Relaxed point defects in MgCu2Cs2I3Br3 (P21/m)

Each is one defect in a periodic cell, named by the atoms that it adds and removes. Nearby atoms may have rearranged, and its site needn't be the most stable one. Unless it was free, the lattice is the bulk crystal's, which may come from another functional.

Cu in place of one I atom (Br18Cs12Cu13I17Mg6, charge -2), relaxed in r2SCAN+rVV10:
66
Lattice="-8.0751 -6.3918 0.1258 8.0751 -12.7836 -0.1258 -1.4283 6.3918 14.2331" pbc="T T T"
Cu -1.075 -3.434 0.744
Cu -0.907 -12.578 0.823
Cu -0.923 -9.818 0.911
Cu -1.098 -6.107 0.86
I -3.323 -4.829 1.026
I -3.091 -11.138 1.208
I 1.325 -11.075 1.196
I 1.179 -4.875 1.174
Cu -0.358 0.286 1.321
Cu -0.281 -16.236 1.356
I 5.389 -11.139 1.464
Cs 3.149 -14.433 2.523
Cs -5.04 -7.883 2.611
Cs 3.369 -7.99 2.783
I -0.875 -7.937 2.842
I -0.954 -1.849 2.845
I -0.822 -14.138 2.939
Br 3.206 -11.18 4.92
Br 3.32 -4.824 4.94
Cs -0.774 1.591 4.904
Cs -0.786 -4.877 5.041
Br -4.792 -4.829 4.988
Cs -0.842 -11.061 5.067
Br 1.464 -1.634 5.972
Br 1.416 -14.413 6.066
Br 1.429 -7.993 6.068
Br 5.149 -8.01 6.072
Br -2.979 -1.604 6.069
Br -2.919 -8.025 6.181
Mg 3.273 -12.8 7.026
Mg 3.284 -9.609 7.073
Mg -4.778 -6.422 7.146
Mg 3.311 -6.409 7.11
Mg -4.783 -3.22 7.125
Mg 3.307 -3.228 7.086
Br 1.442 -11.22 8.11
Br 1.448 -4.811 8.091
Br -6.626 -4.819 8.165
Br -2.913 -4.818 8.15
Br -2.914 1.563 8.156
Br -2.924 -11.199 8.283
Cs -0.683 -1.617 9.002
Br 3.303 -8.029 9.201
Br -4.825 -7.993 9.31
Br -4.699 -1.64 9.286
Cs -0.662 -14.403 9.436
Cs -0.571 -7.926 9.479
I -0.569 -4.502 11.328
I -0.604 1.301 11.308
I -0.472 -11.155 11.492
Cs -4.739 -4.825 11.46
Cs -4.788 1.462 11.477
Cs 3.849 -4.671 11.884
I -2.757 4.385 12.768
I -2.682 -7.593 12.851
I 1.685 -7.641 12.871
I -6.493 -1.874 12.932
I -2.759 -1.614 13.164
I 1.712 -1.578 13.244
Cu -0.477 -6.313 13.311
Cu -0.558 3.126 13.29
Cu -0.492 -2.908 13.427
Cu -0.527 -0.283 13.443
Cu -0.336 -8.825 13.982
Cu -8.582 -0.752 14.019
Cu -0.494 -11.183 14.124

Cu in place of one I atom (Br18Cs12Cu13I17Mg6, charge +1, atomic moments summing to 0.7 μB), loosely relaxed in r2SCAN+rVV10:
66
Lattice="-8.0751 -6.3918 0.1258 8.0751 -12.7836 -0.1258 -1.4283 6.3918 14.2331" pbc="T T T"
Cu 7.044 -12.137 0.36
Cu -1.095 -3.778 0.444
Cu 1.019 -17.249 0.691
Cu -1.026 -15.886 0.687
Cu -1.004 -13.236 0.779
Cu -0.936 -9.694 0.93
I 4.912 -11.025 0.967
Cu -1.027 -6.285 0.991
I -2.904 -11.394 1.105
I 1.084 -11.425 1.122
I -3.222 -4.855 1.291
I 1.134 -4.588 1.394
I -7.242 -6.446 2.376
Cs 3.216 -14.367 2.769
I -0.686 -14.636 2.935
Cs -4.224 -8.372 2.928
I -0.51 -8.014 2.901
Cs 3.388 -7.968 2.862
Br 3.289 -11.192 4.958
Br 3.4 -4.877 4.962
Br -4.748 -4.802 5.048
Cs -0.736 -11.273 5.081
Cs -0.814 -4.838 5.123
Cs -0.867 1.556 5.261
Br 1.492 -1.657 5.911
Br 1.476 -14.402 6.084
Br 1.5 -8.02 6.129
Br 5.22 -8.035 6.112
Br -2.862 -1.614 6.086
Br -2.845 -8.03 6.219
Mg 3.326 -9.617 7.144
Mg 3.326 -3.231 7.064
Mg -4.777 -6.422 7.15
Mg 3.363 -6.429 7.153
Mg -4.728 -3.238 7.185
Mg -4.742 -0.03 7.21
Br 1.462 -4.819 8.083
Br 1.458 -11.225 8.177
Br -6.628 -4.825 8.236
Br -2.917 -4.841 8.224
Br -2.882 -11.19 8.298
Br -2.915 1.547 8.274
Cs -0.595 -14.384 9.195
Cs -0.618 -8.064 9.234
Cs -0.642 -1.572 9.246
Br -4.854 -8.007 9.298
Br 3.368 -8.022 9.3
Br -4.684 -1.648 9.335
I -0.721 -4.805 11.341
Cs 3.175 -4.788 11.337
I -0.785 1.71 11.436
Cs -4.832 -4.784 11.487
Cs -4.8 1.522 11.519
I -0.69 -11.376 11.597
I -2.898 -7.958 12.697
I 1.554 -8.054 13.086
Cu -0.678 -9.271 13.201
Cu -0.611 -6.634 13.232
I -2.634 -1.571 13.16
I -6.411 -1.669 13.304
I 1.386 -1.509 13.269
I -2.812 4.788 13.346
Cu -0.537 -3.234 13.417
Cu -0.531 3.44 13.396
Cu -0.6 0.152 13.521
Cu -8.509 -0.261 13.756

Cu in place of one I atom (Br18Cs12Cu13I17Mg6, charge -1, atomic moments summing to 0.6 μB), loosely relaxed in r2SCAN+rVV10:
66
Lattice="-8.0751 -6.3918 0.1258 8.0751 -12.7836 -0.1258 -1.4283 6.3918 14.2331" pbc="T T T"
Cu -1.059 -3.445 0.742
Cu -0.887 -12.542 0.819
Cu -0.925 -9.781 0.917
Cu -1.093 -6.152 0.854
I -3.294 -4.808 1.056
Cu 7.636 -12.406 1.164
I -3.071 -11.168 1.226
I 1.32 -11.073 1.201
I 1.176 -4.874 1.172
Cu -0.403 -16.354 1.314
I 5.248 -11.161 1.431
Cs 3.243 -14.429 2.645
I -0.711 -14.255 2.847
Cs 3.359 -7.976 2.8
Cs -4.895 -7.922 2.752
I -0.825 -1.742 2.78
I -0.844 -7.93 2.858
Br 3.225 -11.19 4.931
Br 3.304 -4.81 4.946
Cs -0.835 -11.124 5.049
Br -4.801 -4.824 5.009
Cs -0.778 -4.825 5.034
Cs -0.813 1.593 4.994
Br 5.184 -8.007 6.044
Br 1.449 -1.623 5.99
Br 1.419 -14.415 6.062
Br 1.434 -7.994 6.058
Br -2.943 -1.615 6.065
Br -2.906 -8.015 6.172
Mg 3.283 -12.808 7.028
Mg 3.294 -9.599 7.068
Mg 3.319 -6.414 7.098
Mg -4.773 -3.212 7.134
Mg 3.313 -3.209 7.09
Mg -4.771 -6.431 7.163
Br 1.457 -11.219 8.095
Br 1.469 -4.808 8.089
Br -6.606 -4.811 8.172
Br -2.918 -4.812 8.152
Br -2.908 1.56 8.155
Br -2.926 -11.195 8.256
Cs -0.667 -1.623 9.04
Br 3.326 -8.02 9.212
Cs -0.646 -14.416 9.349
Br -4.813 -7.991 9.332
Br -4.693 -1.638 9.298
Cs -0.559 -7.917 9.392
I -0.533 -4.541 11.325
I -0.609 1.337 11.311
I -0.491 -11.164 11.448
Cs -4.751 -4.79 11.48
Cs -4.763 1.476 11.465
Cs 3.691 -4.708 11.769
I -2.754 4.461 12.831
I -2.683 -7.633 12.888
I 1.653 -7.768 13.026
I -6.499 -1.795 13.094
I -2.76 -1.622 13.144
I 1.705 -1.565 13.241
Cu -0.463 -6.279 13.31
Cu -0.55 3.103 13.283
Cu -0.495 -2.918 13.419
Cu -0.534 -0.271 13.431
Cu -0.517 -8.79 13.913
Cu -0.529 -11.18 13.987
Cu -8.673 -0.777 13.975

Cu in place of one Mg atom (Br18Cs12Cu13I18Mg5, charge -1), relaxed in r2SCAN+rVV10:
66
Lattice="-8.0751 -6.3918 0.1258 8.0751 -12.7836 -0.1258 -1.4283 6.3918 14.2331" pbc="T T T"
Cu 7.16 -12.615 0.759
Cu -0.927 -6.186 0.843
Cu -0.907 -16.174 0.885
Cu -0.927 -12.586 0.864
Cu -0.92 -9.782 0.857
Cu -0.92 -3.369 0.874
I 5.027 -11.186 1.011
I -3.068 -11.182 1.1
I 1.278 -11.193 1.124
I -3.059 -4.776 1.081
I 1.27 -4.779 1.135
I -6.806 -4.808 1.248
I -0.733 -14.376 2.823
Cs 3.369 -14.349 2.753
I -0.662 -7.981 2.78
Cs 3.357 -7.974 2.766
I -0.701 -1.611 2.846
Cs -4.69 -7.949 2.957
Br -4.837 -4.664 4.849
Br 3.322 -11.183 4.89
Br 3.285 -4.786 4.893
Cs -0.813 -11.173 5.006
Cs -0.942 -4.826 5.039
Cs -0.687 1.572 5.017
Br 1.474 -14.34 6.034
Br 1.471 -7.99 6.048
Br 5.166 -7.983 6.017
Br -2.734 -8.1 6.104
Br 1.558 -1.488 6.085
Br -2.886 -1.63 6.175
Mg 3.322 -9.59 7.049
Mg 3.294 -6.348 7.038
Mg -4.822 -3.348 7.115
Mg -4.675 -9.442 7.215
Mg -4.725 -0.038 7.188
Cu -4.821 -6.395 7.299
Br 1.456 -4.759 8.048
Br 1.474 -11.191 8.088
Br -2.904 -11.232 8.201
Br -2.989 -4.9 8.155
Br -2.895 1.6 8.178
Br -6.769 -4.693 8.254
Cs -0.62 -14.387 9.219
Cs -0.734 -7.974 9.2
Br 3.318 -7.993 9.203
Cs -0.503 -1.574 9.186
Br -4.717 -1.614 9.323
Br -4.679 -8.107 9.495
Cs 3.279 -4.824 11.349
I -0.694 -11.204 11.411
Cs -4.81 -4.824 11.407
I -0.709 -4.788 11.391
I -0.757 1.594 11.438
Cs -4.787 1.58 11.459
I 5.37 -7.981 12.969
I -2.689 -7.991 13.111
I 1.624 -7.99 13.101
I -2.693 -1.607 13.083
I 1.636 -1.602 13.13
I -6.425 -1.607 13.251
Cu -0.506 -9.411 13.359
Cu -0.509 -6.571 13.353
Cu -0.503 -3.017 13.352
Cu -0.5 -0.199 13.377
Cu -0.507 3.401 13.362
Cu -8.571 -0.213 13.493

Mg in place of one Br atom (Br17Cs12Cu12I18Mg7, charge +1), relaxed in r2SCAN+rVV10:
66
Lattice="-8.0751 -6.3918 0.1258 8.0751 -12.7836 -0.1258 -1.4283 6.3918 14.2331" pbc="T T T"
Cu 7.141 -12.551 0.794
Cu -0.929 -16.157 0.895
Cu -0.958 -12.612 0.861
I 1.257 -11.197 0.891
Cu -0.964 -9.794 0.85
Cu -0.924 -6.233 0.884
Cu -0.919 -3.365 0.925
I 1.274 -17.541 1.119
I 4.998 -11.161 1.058
I 1.264 -4.814 1.1
I -3.036 -4.797 1.202
I -3.064 -11.203 1.266
Cs 3.406 -14.378 2.706
Cs 3.371 -8.01 2.713
I -0.64 -14.347 2.828
I -0.659 -8.057 2.81
Cs -4.685 -7.972 2.912
I -0.664 -1.563 2.856
Cs -0.644 -4.813 4.848
Br 3.338 -11.221 4.902
Br 3.294 -4.766 4.927
Cs -0.798 -11.2 5.035
Br -4.695 -4.792 5.032
Cs -0.831 1.635 4.97
Br 5.195 -7.971 5.985
Br 1.533 -14.385 6.068
Br 1.494 -8.009 6.052
Br 1.52 -1.57 6.073
Br -2.816 -7.935 6.202
Br -2.788 -1.677 6.182
Mg 3.375 -9.606 7.035
Mg 3.325 -6.387 7.053
Mg -4.709 -9.555 7.203
Mg -4.732 -6.351 7.16
Mg -4.732 -3.216 7.155
Mg -4.649 -0.041 7.19
Br 1.554 -11.246 8.118
Br 1.462 -4.762 8.131
Br -2.894 -11.174 8.197
Br -6.596 -4.765 8.236
Br -2.828 1.591 8.17
Mg -2.497 -4.798 8.741
Cs -0.673 -14.38 9.183
Cs -0.387 -8.244 9.243
Br 3.414 -7.998 9.193
Cs -0.429 -1.342 9.235
Br -4.613 -7.894 9.352
Br -4.562 -1.697 9.364
I -1.038 -4.802 11.186
I -0.738 -11.264 11.417
Cs 3.362 -4.813 11.363
I -0.832 1.688 11.436
Cs -4.788 1.577 11.52
Cs -5.083 -4.746 11.726
I 1.536 -7.971 12.903
I 1.509 -1.661 12.914
I 5.301 -7.97 13.046
I -2.799 -8.024 13.091
I -2.789 -1.579 13.086
Cu -0.574 -9.426 13.332
Cu -0.62 -6.681 13.326
Cu -0.642 -2.954 13.313
I -6.485 -1.565 13.28
Cu -0.576 -0.175 13.322
Cu -0.556 3.451 13.402
Cu -8.64 -0.21 13.542

Mg in place of one Br atom (Br17Cs12Cu12I18Mg7, charge +3), loosely relaxed in r2SCAN+rVV10:
66
Lattice="-8.0751 -6.3918 0.1258 8.0751 -12.7836 -0.1258 -1.4283 6.3918 14.2331" pbc="T T T"
Cu 7.145 -12.526 0.838
Cu -0.95 -9.797 0.946
Cu -0.887 -6.232 0.869
I 1.333 -4.81 0.927
Cu -0.866 -3.368 0.913
Cu -0.893 -16.104 0.973
Cu -0.933 -12.602 0.991
I 1.295 -11.179 0.955
I 1.296 -17.528 1.116
I 5.029 -11.101 1.059
I -2.991 -4.795 1.183
I -2.998 -11.199 1.554
Cs 3.45 -14.354 2.542
Cs 3.373 -8.018 2.622
Cs -4.697 -7.94 2.67
I -0.607 -7.983 2.817
I -0.512 -14.351 2.914
I -0.625 -1.576 2.859
Br 3.128 -11.084 4.744
Br 3.258 -4.969 4.771
Cs -0.492 -4.829 4.764
Cs -1.087 1.64 4.866
Cs -0.795 -11.159 5.007
Br -4.252 -4.802 5.12
Br 5.16 -8.03 5.999
Br -2.945 -8.038 6.088
Br 1.435 -7.988 6.096
Br 1.443 -1.729 6.067
Br -3.021 -1.559 6.099
Br 1.351 -14.313 6.248
Mg 3.252 -12.62 6.717
Mg 3.358 -3.394 6.699
Mg -4.894 -6.497 6.879
Mg -4.936 -3.146 6.909
Mg 3.301 -9.569 7.065
Mg 3.331 -6.446 7.069
Br -6.614 -4.853 7.954
Br 1.51 -11.259 8.133
Br -2.932 -11.113 8.14
Br 1.542 -4.703 8.111
Br -2.982 1.479 8.119
Cs -0.307 -8.222 9.242
Br 3.4 -7.995 9.224
Cs -0.437 -1.336 9.216
Cs -0.89 -14.318 9.292
Br -3.935 -2.788 9.349
Br -3.999 -7.005 9.365
Mg -2.8 -4.912 9.756
I -0.664 -4.836 11.251
I -0.91 1.65 11.348
I -0.842 -11.134 11.386
Cs 3.398 -4.843 11.405
Cs -4.836 1.669 11.549
Cs -5.349 -4.761 12.271
I 1.497 -1.711 12.782
I 1.545 -7.971 12.91
I -6.582 -1.454 13.004
I 5.27 -7.933 13.074
I -2.836 -1.667 13.105
I -2.83 -7.92 13.174
Cu -0.623 -0.225 13.225
Cu -0.604 3.487 13.285
Cu -0.604 -9.389 13.352
Cu -0.64 -2.917 13.442
Cu -8.724 -0.091 13.486
Cu -0.577 -6.772 13.55

Mg in place of one Br atom (Br17Cs12Cu12I18Mg7, charge -1), loosely relaxed in r2SCAN+rVV10:
66
Lattice="-8.0751 -6.3918 0.1258 8.0751 -12.7836 -0.1258 -1.4283 6.3918 14.2331" pbc="T T T"
Cu -0.949 -16.166 0.834
Cu 7.147 -12.569 0.759
Cu -0.943 -12.585 0.852
Cu -0.929 -9.824 0.887
Cu -0.928 -6.241 0.9
Cu -0.933 -3.36 0.912
I -3.096 -11.191 1.027
I 1.25 -17.555 1.077
I 4.997 -11.189 1.052
I -3.045 -4.799 1.129
I 1.271 -11.209 1.161
I 1.255 -4.794 1.159
Cs 3.387 -7.981 2.732
Cs 3.336 -14.464 2.816
I -0.739 -14.378 2.805
I -0.721 -8.036 2.853
I -0.729 -1.579 2.863
Cs -4.693 -7.909 2.959
Br -5.291 -4.795 4.765
Br 3.275 -11.222 4.897
Cs -0.173 -4.787 4.859
Br 3.563 -4.747 4.889
Cs -0.668 -11.204 4.99
Cs -0.925 1.576 4.953
Br 5.267 -8.051 6.001
Br 1.605 -7.931 6.032
Br 1.337 -14.359 6.084
Br 1.519 -1.636 6.12
Br -2.858 -7.808 6.197
Br -3.031 -1.729 6.222
Mg 3.36 -9.619 7.051
Mg 3.534 -6.361 7.057
Mg -4.565 -9.481 7.238
Mg -4.909 -6.18 7.224
Mg -5.028 -3.393 7.246
Mg -4.825 -0.09 7.218
Mg -2.327 -4.746 7.943
Br -2.664 -11.139 8.133
Br 1.431 -11.124 8.083
Br -7.287 -4.776 8.187
Br 1.792 -4.79 8.153
Br -2.99 1.505 8.216
Cs -0.699 -14.417 9.232
Cs -0.4 -8.007 9.231
Br 3.496 -7.99 9.209
Cs -0.481 -1.548 9.272
Br -4.648 -7.953 9.421
Br -4.93 -1.619 9.414
Cs -4.973 -4.781 11.267
I -0.698 -11.223 11.396
I -0.762 -4.79 11.39
Cs 3.365 -4.758 11.373
Cs -4.835 1.543 11.479
I -0.853 1.612 11.511
I 5.334 -7.964 13.014
I -2.711 -7.985 13.072
I 1.599 -7.986 13.057
I -2.711 -1.635 13.124
I 1.593 -1.605 13.083
Cu -0.538 -9.401 13.327
Cu -0.526 -6.557 13.346
I -6.456 -1.62 13.291
Cu -0.522 -3.054 13.374
Cu -0.535 -0.208 13.399
Cu -0.544 3.424 13.394
Cu -8.594 -0.208 13.497

Mg in place of one Br atom (Br17Cs12Cu12I18Mg7, charge +2, atomic moments summing to 0.3 μB), loosely relaxed in r2SCAN+rVV10:
66
Lattice="-8.0751 -6.3918 0.1258 8.0751 -12.7836 -0.1258 -1.4283 6.3918 14.2331" pbc="T T T"
Cu 7.16 -12.566 0.833
I 1.273 -11.181 0.859
Cu -0.93 -9.754 0.915
Cu -0.879 -6.193 0.884
Cu -0.865 -3.384 0.917
Cu -0.907 -16.146 0.971
Cu -0.918 -12.613 0.959
I 1.344 -4.809 0.969
I 1.293 -17.543 1.087
I 5.028 -11.161 1.123
I -3.01 -4.777 1.181
I -2.973 -11.184 1.535
Cs 3.422 -14.386 2.569
Cs 3.376 -8.01 2.644
Cs -4.684 -7.941 2.737
I -0.584 -7.983 2.826
I -0.554 -14.353 2.904
I -0.592 -1.599 2.863
Br 3.198 -11.104 4.773
Br 3.245 -4.908 4.821
Br -4.629 -4.789 4.926
Cs -0.63 -4.816 4.888
Cs -0.927 1.627 4.907
Cs -0.768 -11.163 4.988
Br 5.167 -8.008 5.997
Br -2.86 -7.978 6.12
Br 1.452 -7.982 6.118
Br -2.917 -1.623 6.113
Br 1.547 -1.648 6.119
Br 1.476 -14.366 6.236
Mg 3.342 -12.682 6.756
Mg -4.665 -9.7 6.906
Mg -4.746 -6.372 6.982
Mg -4.778 -3.236 7.008
Mg 3.323 -9.58 7.065
Mg 3.337 -6.413 7.082
Br 1.554 -11.274 8.132
Br -2.875 -11.116 8.127
Br -6.581 -4.821 8.099
Br -2.929 1.488 8.123
Br 1.603 -4.679 8.179
Cs -0.358 -8.194 9.25
Br 3.423 -7.998 9.236
Mg -2.947 -4.849 9.158
Cs -0.436 -1.383 9.228
Cs -0.848 -14.348 9.271
Br -4.095 -7.161 9.495
Br -4.06 -2.533 9.498
I -1.049 -4.849 11.132
I -0.805 -11.179 11.398
Cs 3.391 -4.854 11.435
I -0.889 1.663 11.366
Cs -4.828 1.656 11.55
Cs -5.227 -4.789 12.176
I 1.437 -1.746 12.756
I 1.485 -7.952 12.881
I 5.268 -7.958 13.069
I -2.854 -1.584 13.147
I -6.573 -1.478 13.078
I -2.883 -8.004 13.216
Cu -0.619 -0.204 13.248
Cu -0.636 -9.391 13.34
Cu -0.728 -2.99 13.259
Cu -0.591 3.453 13.31
Cu -0.682 -6.698 13.351
Cu -8.712 -0.137 13.491

Mg in place of one I atom (Br18Cs12Cu12I17Mg7, charge +1), relaxed in r2SCAN+rVV10:
66
Lattice="-8.0751 -6.3918 0.1258 8.0751 -12.7836 -0.1258 -1.4283 6.3918 14.2331" pbc="T T T"
Cu -0.859 -12.698 0.908
Cu 7.562 -12.287 0.926
Cu -0.957 -9.828 0.886
Cu -1.089 -6.501 0.871
Mg -6.092 -4.718 0.902
Cu -1.074 -3.038 0.906
Cu -0.505 -16.325 0.967
I 1.293 -11.137 1.095
I -3.044 -11.339 1.161
I 5.202 -11.073 1.194
I 0.877 -4.809 1.156
I -3.227 -4.756 1.288
Cs 3.271 -7.996 2.736
I -0.294 -14.486 2.776
Cs 3.587 -14.122 2.846
I -0.508 -1.397 2.845
I -0.818 -8.081 2.894
Cs -4.677 -8.252 2.997
Br 3.324 -11.185 4.889
Br 3.189 -4.82 4.869
Cs -0.745 -11.298 4.999
Br -4.832 -4.799 4.989
Cs -0.757 -4.785 5.038
Cs -0.818 1.676 5.11
Br 5.16 -7.989 5.925
Br 1.442 -8.007 6.043
Br 1.528 -14.384 6.063
Br -2.926 -7.999 6.142
Br 1.442 -1.603 6.089
Br -2.836 -1.613 6.171
Mg 3.331 -9.591 7.026
Mg 3.284 -6.398 7.025
Mg 3.292 -3.211 7.059
Mg -4.762 -6.403 7.178
Mg -4.728 -3.204 7.185
Mg -4.706 -0.001 7.193
Br -2.92 -11.207 8.085
Br 1.513 -11.195 8.056
Br 1.45 -4.806 8.114
Br -6.588 -4.795 8.242
Br -2.886 -4.811 8.153
Br -2.855 1.609 8.183
Cs -0.689 -14.517 9.086
Br 3.376 -7.992 9.172
Cs -0.692 -7.907 9.152
Br -4.707 -8.004 9.342
Br -4.693 -1.601 9.349
Cs -0.609 -1.578 9.254
I -0.694 -11.27 10.956
I -0.684 -4.79 11.394
Cs 3.289 -4.739 11.425
Cs -4.732 1.616 11.42
I -0.742 1.64 11.429
Cs -4.758 -4.857 11.485
I 5.281 -7.794 13.008
Cu -0.728 -9.971 13.137
I -2.617 -8.079 13.103
I -2.888 -1.675 13.064
I 1.535 -1.534 13.099
Cu -0.718 -12.442 13.237
I 1.372 -8.314 13.294
Cu -0.496 -6.498 13.347
Cu -0.604 -2.955 13.333
Cu -0.679 -0.229 13.323
Cu -0.691 3.372 13.36
I -6.763 -1.363 13.49

Mg in place of one I atom (Br18Cs12Cu12I17Mg7, charge +3), loosely relaxed in r2SCAN+rVV10:
66
Lattice="-8.0751 -6.3918 0.1258 8.0751 -12.7836 -0.1258 -1.4283 6.3918 14.2331" pbc="T T T"
I 1.437 -11.183 0.329
Cu -0.754 -15.577 0.646
Cu -0.824 -6.844 0.647
Cu 7.141 -12.757 0.748
Cu -0.979 -12.576 0.766
I -3.086 -11.156 0.78
Cu -0.984 -3.228 0.838
I 5.349 -10.863 0.86
Cu -0.888 -9.909 0.921
I -2.75 -5.124 0.952
I 1.192 -4.824 1.319
I -6.843 -4.806 1.569
Cs 3.487 -14.437 2.787
I -0.469 -14.073 2.751
I -0.442 -8.261 2.789
Cs -4.724 -8.02 2.805
Cs 3.533 -7.932 2.778
I -0.82 -1.627 2.884
Br 3.236 -11.175 4.823
Cs -0.574 -4.911 4.912
Br 3.383 -4.801 4.894
Cs -1.054 1.68 4.856
Cs -0.804 -11.16 5.244
Br -4.387 -4.787 5.175
Br 1.336 -14.285 5.922
Br 1.42 -1.738 5.879
Br 1.507 -7.955 6.011
Br 5.23 -7.985 5.999
Br -2.868 -7.94 6.136
Br -2.939 -1.649 6.196
Mg 3.283 -12.75 6.995
Mg 3.334 -9.578 7.016
Mg -4.959 -6.539 6.965
Mg -5.006 -3.055 7.001
Mg 3.358 -6.394 7.067
Mg -4.725 -9.608 7.157
Br -6.668 -4.816 7.946
Br 1.468 -11.178 8.073
Br 1.492 -4.772 8.122
Br -2.921 1.572 8.1
Br -2.903 -11.153 8.233
Cs -0.503 -7.995 9.11
Cs -0.592 -1.586 9.069
Cs -0.745 -14.328 9.226
Br 3.378 -8.003 9.194
Br -4.746 -7.828 9.22
Br -4.835 -1.712 9.236
Br -1.879 -4.789 10.165
Cs -5.444 -4.683 11.21
I -0.786 -11.077 11.326
Cs 3.357 -4.863 11.317
I -1.069 1.525 11.264
Cs -4.891 1.514 11.404
I -2.694 -7.655 12.644
Mg -2.035 -4.743 12.615
I -2.776 -1.919 12.658
I 1.6 -1.473 13.012
I -2.546 4.827 13.051
I 1.731 -8.114 13.215
I -6.692 -1.614 13.205
Cu -0.252 0.326 13.348
Cu -0.513 3.001 13.353
Cu -0.082 -9.951 13.483
Cu -8.523 0.205 13.553
Cu -0.543 -7.469 14.012
Cu -0.614 -2.157 13.978

Mg in place of one I atom (Br18Cs12Cu12I17Mg7, charge -1), loosely relaxed in r2SCAN+rVV10:
66
Lattice="-8.0751 -6.3918 0.1258 8.0751 -12.7836 -0.1258 -1.4283 6.3918 14.2331" pbc="T T T"
Mg 1.416 -17.583 0.108
Cu -1.121 -3.428 0.718
Cu -1.196 -6.153 0.799
Cu -0.904 -12.558 0.865
Cu -0.978 -9.782 0.904
I -3.453 -4.822 0.963
I -3.127 -11.167 1.148
I 1.075 -4.906 1.166
Cu -0.363 -16.2 1.289
I 5.438 -11.135 1.313
I 1.297 -11.016 1.254
Cu -0.423 0.23 1.26
Cs 3.208 -14.303 2.7
Cs -4.952 -8.068 2.774
Cs 3.36 -7.971 2.801
I -0.974 -7.906 2.836
I -1.016 -1.899 2.859
I -0.83 -14.126 2.978
Br 3.235 -11.176 4.891
Br 3.32 -4.813 4.947
Cs -0.775 1.583 4.945
Br -4.797 -4.83 4.972
Cs -0.826 -11.03 5.09
Cs -0.762 -4.892 5.104
Br 1.436 -7.984 6.047
Br 1.46 -1.636 5.967
Br 1.408 -14.403 6.069
Br 5.177 -7.998 6.081
Br -2.974 -1.606 6.064
Br -2.901 -8.015 6.207
Mg 3.28 -12.802 7.014
Mg 3.3 -9.597 7.049
Mg -4.781 -6.417 7.137
Mg 3.335 -6.407 7.107
Mg -4.787 -3.215 7.117
Mg 3.325 -3.216 7.091
Br 1.453 -11.208 8.076
Br -6.628 -4.812 8.147
Br -2.924 -4.809 8.14
Br 1.49 -4.812 8.118
Br -2.892 1.563 8.102
Br -2.889 -11.189 8.272
Cs -0.697 -1.63 8.969
Br 3.312 -8.023 9.199
Br -4.83 -7.991 9.312
Br -4.704 -1.635 9.279
Cs -0.617 -14.396 9.35
Cs -0.533 -7.928 9.422
I -0.602 -4.503 11.309
I -0.637 1.292 11.256
Cs -4.747 -4.85 11.425
Cs -4.706 1.471 11.373
I -0.453 -11.157 11.508
Cs 3.667 -4.63 11.623
I -2.738 4.462 12.824
I -2.626 -7.636 12.927
I 1.692 -7.57 12.997
I -6.513 -1.917 12.96
I -2.785 -1.627 13.119
Cu -0.595 3.036 13.244
Cu -0.488 -6.187 13.339
I 1.691 -1.572 13.253
Cu -0.513 -2.923 13.433
Cu -0.565 -0.275 13.396
Cu -0.33 -8.661 14.124
Cu -8.526 -0.904 14.16

Mg in place of one Cs atom (Br18Cs11Cu12I18Mg7, charge +1), relaxed in r2SCAN+rVV10:
66
Lattice="-8.0751 -6.3918 0.1258 8.0751 -12.7836 -0.1258 -1.4283 6.3918 14.2331" pbc="T T T"
Cu -0.921 -16.195 0.746
Cu -0.837 -12.857 0.707
Cu 7.081 -12.559 0.735
Cu -0.862 -9.268 0.727
Cu -1.224 -6.762 0.768
I -2.872 -11.144 0.949
I 4.955 -11.137 0.861
Cu -1.139 -3.146 0.878
I -2.987 -4.903 1.017
I 1.095 -11.04 1.055
I -6.811 -4.893 1.243
I 1.01 -4.863 1.174
I -0.703 -14.427 2.749
Cs 3.34 -14.376 2.744
Cs 3.39 -8.054 2.817
I -0.784 -1.556 2.846
I -0.786 -7.995 2.974
Cs -4.748 -7.945 3.013
Br 3.416 -4.79 4.825
Br 3.408 -11.197 4.895
Br -4.734 -4.791 5.047
Cs -0.673 -11.278 5.061
Cs -0.856 -4.743 5.107
Cs -0.692 1.623 5.051
Br 1.512 -14.373 5.997
Br 1.541 -8.003 6.002
Br 5.265 -8.007 5.971
Br 1.51 -1.598 6.011
Br -2.86 -1.607 6.149
Br -2.848 -7.962 6.173
Mg 3.401 -9.585 7.036
Mg 3.4 -6.394 6.987
Mg -4.693 -9.582 7.159
Mg -4.723 -3.202 7.237
Mg -4.696 -0.008 7.184
Mg -4.718 -6.384 7.26
Br 1.54 -4.825 7.991
Br -2.813 -11.197 8.128
Br 1.537 -11.158 8.051
Br -6.602 -4.792 8.21
Br -2.882 -4.783 8.245
Br -2.814 1.601 8.216
Cs -0.558 -14.431 9.052
Cs -0.587 -1.577 9.064
Cs -0.633 -7.95 9.235
Br 3.431 -7.978 9.17
Br -4.742 -8.048 9.327
Br -4.747 -1.548 9.326
Cs 3.458 -4.8 11.231
I -0.539 -11.398 11.338
I -0.392 -4.63 11.309
I -0.485 1.624 11.429
Cs -4.763 1.668 11.402
I -2.737 -1.622 12.702
I -2.538 -8.044 12.89
I 5.294 -7.961 12.891
I 1.551 -8.021 13.117
Cu -0.437 -6.375 13.222
Cu -0.419 -2.886 13.238
I 1.733 -1.337 13.154
Cu -0.469 -9.637 13.28
I -6.415 -1.803 13.362
Cu -0.649 -0.303 13.415
Cu -0.665 3.461 13.437
Mg -6.486 -4.78 13.468
Cu -8.603 -0.281 13.51
